Computed properties of Au4SnGe3As4 (P1)

This crystal was built from AuSnAs (C2; itself a constructed crystal) by replacing 75% of the Sn by Ge in an ordered pattern.

We optimised the atoms and lattice with plane-wave r2SCAN in our DFT code. For comparison we relaxed it with the hybrid HSE06 (our DFT code), PBEsol (our DFT code) and the machine-learned potential SevenNet-l3i5.

Computing times, on virtual CPUs of a shared AMD EPYC server
Method | k-points | One run
r2SCAN (our DFT code) | 4×4×3 | 3.2 min on 1 CPU
PBEsol (our DFT code) | 4×4×3 | 1.8 min on 1 CPU
r2SCAN+D3(BJ)-ATM (our DFT code) | 4×4×3 | 76 s on 1 CPU
B1WC (VASP) | 3×3×2 | not given
HSE06 (our DFT code) | 3×3×2 | 2 min on 2 CPUs
SevenNet-l3i5 | n/a | under 1 s on 1 CPU
One run is the wall time to compute the 12-atom cell from scratch, at fixed geometry with those k-points, plus any analysis of its bands, orbitals and charges, which differs between methods. Semilocal runs correct the energies, forces and stresses of HSE06 (our DFT code) for a coarse k-mesh, and a single run's time leaves them out.

The HSE06 k-mesh is coarse, which can put its gap about 0.1 eV off.

The crystal is triclinic (P1). Its primitive cell in fractional coordinates:
a, b, c = 6.329, 6.537, 7.606 Å; α, β, γ = 96.49°, 90°, 60.44°
As 0.1464 0.4406 0.888
As 0.66 0.4056 0.388
As 0.0694 0.5922 0.5998
As 0.5789 0.5813 0.1088
Ge 0.161 0.9228 0.6454
Ge 0.6707 0.9083 0.1639
Ge 0.0864 0.0775 0.3569
Sn 0.5869 0.075 0.8551
Au 0.1196 0.7569 0.1291
Au 0.6151 0.7401 0.6132
Au 0.369 0.2438 0.378
Au 0.8794 0.2559 0.8738

At 0 K, r2SCAN finds no imaginary vibration at the zone centre. Its r2SCAN energy of mixing from AuSnAs and AuGeAs in the C2 structure is +8 meV/atom.

Property | r2SCAN | HSE06 | PBEsol | SevenNet-l3i5
Band gap (eV) | 0.18 | 0.39 | 0.03 | n/a
Formation energy (eV/atom) | −0.093 | −0.087 | −0.068 | −0.036
Volume per atom (Å³) | 22.62 | 22.70 | 21.98 | 23.83
Bulk modulus (GPa) | n/a | n/a | 69 | 46
Harmonic-mean electron mass (m_e) | n/a | 0.132 | n/a | n/a
Harmonic-mean hole mass (m_e) | n/a | 0.20 | n/a | n/a
Shear modulus (GPa) | n/a | n/a | 32 | 14
Debye temperature from elasticity (K) | n/a | n/a | 223 | 149